Relaxed surfaces of CoCrO3 (R3c)

Miller indices refer to the conventional cell with roughly a = 4.9 Å, c = 13.3 Å. A slab's termination, or an adsorbate's site, needn't be the most stable one. Unless it was free, the lattice is the bulk crystal's, which may come from another functional.

A (01-12) slab (6 Co, 6 Cr and 18 O atoms, net moment 18 μB), relaxed in r2SCAN with the first 10 atoms held:
30
Lattice="4.8623 0 0 0 5.235 0 0 0 23.5494" pbc="T T F"
O 1.728 1.608 10.694
O 0.704 4.225 10.694
Cr 0 2.414 11.084
Cr 2.431 5.031 11.084
O 3.909 0.888 11.827
O 3.384 3.506 11.827
Co 2.431 1.988 12.476
Co 0 4.605 12.476
O 1.657 0.235 12.855
O 0.775 2.852 12.855
O 3.123 1.232 7.155
O 4.171 3.85 7.155
Cr 4.765 2.066 7.578
Cr 2.528 4.683 7.578
O 0.944 0.524 8.208
O 1.487 3.142 8.208
Co 2.421 1.623 8.899
Co 0.011 4.241 8.899
O 4.082 2.493 9.3
O 3.212 5.111 9.3
O 3.162 1.943 14.206
O 4.131 4.56 14.206
Cr 2.427 0.153 14.678
Cr 0.004 2.771 14.678
O 0.963 1.267 15.439
O 1.468 3.885 15.439
Co 2.522 2.379 15.972
Co 4.771 4.996 15.972
O 3.232 0.666 16.374
O 4.062 3.283 16.374

A (11-20) slab (10 Co, 10 Cr and 30 O atoms, net moment 30 μB), relaxed in r2SCAN:
50
Lattice="5.235 0 0 0.7188 7.1085 0 0 0 25.9107" pbc="T T F"
O 3.242 5.384 7.306
O 0.9 0.679 7.422
O 4.761 2.92 7.374
Co 1.304 2.475 8.076
Cr 4.534 4.575 8.072
Co 1.739 6.071 8.126
Cr 4.425 1.133 8.158
O 1.237 4.285 8.708
O 5.143 6.391 8.807
O 2.807 1.8 9.048
O 5.344 1.794 9.666
O 3.882 4.235 9.8
O 2.494 6.405 9.797
Cr 1.678 1.082 10.53
Cr 2.023 4.624 10.484
Co 4.247 6.021 10.505
Co 3.856 2.439 10.552
O 3.477 0.676 11.252
O 2.092 2.854 11.298
O 5.76 5.36 11.456
O 3.135 5.35 11.983
O 4.729 2.834 12.203
O 0.872 0.681 12.256
Cr 4.654 4.619 12.941
Co 1.61 6.014 12.946
Cr 4.295 1.065 12.969
Co 1.251 2.459 12.965
O 1.231 4.235 13.654
O 5.088 6.388 13.708
O 2.776 1.796 13.928
O 5.4 1.806 14.455
O 2.451 6.409 14.612
O 3.837 4.23 14.659
Cr 1.663 1.07 15.427
Co 3.887 2.467 15.406
Cr 2.037 4.636 15.38
Co 4.215 5.993 15.359
O 3.523 0.681 16.111
O 2.135 2.85 16.113
O 5.703 5.349 16.245
O 3.166 5.354 16.863
O 4.784 2.837 17.104
O 0.877 0.731 17.203
Cr 4.174 1.021 17.838
Co 1.38 2.517 17.785
Cr 4.785 4.687 17.753
Co 1.664 6.029 17.835
O 1.259 4.233 18.489
O 5.12 6.474 18.537
O 2.882 1.83 18.604

A (0001) slab (6 Co, 6 Cr and 18 O atoms, net moment 18 μB), relaxed in r2SCAN with the first 12 atoms held:
30
Lattice="4.8623 0 0 -2.4312 4.2109 0 0 0 27.149" pbc="T T F"
Cr 0 0 11.172
Co 0 2.807 11.559
O -0.704 1.301 12.492
O 1.657 2.951 12.492
O -0.953 4.17 12.492
Cr 2.431 1.404 13.381
Co 0 0 13.768
O 3.206 0.144 14.701
O 0.953 1.363 14.701
O 3.135 2.704 14.701
Cr 0 2.807 15.59
Co 2.431 1.404 15.977
Co 0 0 7.672
O 1.721 0.094 8.076
O 3.921 1.443 8.076
O 1.652 2.674 8.076
Cr 0 2.807 9.003
Co 2.431 1.404 9.246
O 0.789 1.532 10.273
O -1.499 2.761 10.273
O 0.71 4.129 10.273
O -0.765 1.512 16.908
O 1.504 2.792 16.908
O -0.739 4.117 16.908
Cr 0 0 17.936
Co 0 2.807 18.114
O 0.694 1.395 19.131
O -1.57 2.913 19.131
O 0.876 4.114 19.131
Cr 2.431 1.404 19.585

A (10-14) slab (8 Co, 8 Cr and 24 O atoms, net moment 26 μB), relaxed in r2SCAN with the first 18 atoms held:
40
Lattice="4.8623 0 0 0 7.1447 0 0 0 24.6968" pbc="T T F"
O 0.775 3.048 10.498
O 4.088 6.62 10.498
Cr 0 1.242 10.756
Cr 0 4.814 10.756
Co 2.431 2.584 11.32
Co 2.431 6.156 11.32
O 1.728 0.773 11.519
O 3.135 4.345 11.519
O 3.909 1.827 12.348
O 0.953 5.399 12.348
O 1.657 2.785 13.102
O 3.206 6.357 13.102
Cr 2.431 0.978 13.361
Cr 2.431 4.551 13.361
Co 0 2.321 13.925
Co 0 5.893 13.925
O 0.704 0.51 14.123
O 4.159 4.082 14.123
O 0.921 5.907 7.25
O 1.729 3.314 7.858
O 3.207 6.903 7.917
Cr 2.241 5.154 8.06
Cr 2.441 1.487 8.262
Co 0.028 2.915 8.664
Co 4.816 6.401 8.714
O 0.694 1.051 8.834
O 4.082 4.643 8.855
O 3.385 2.112 9.717
O 1.481 5.658 9.728
O 3.393 1.561 14.924
O 1.417 5.098 14.933
O 0.77 2.517 15.734
O 4.187 6.138 15.76
Cr 4.723 4.22 15.914
Cr 4.844 0.765 16.086
Co 2.398 5.755 16.463
Co 2.486 2.031 16.573
O 1.652 0.343 16.834
O 3.111 3.88 16.803
O 3.951 1.333 17.417
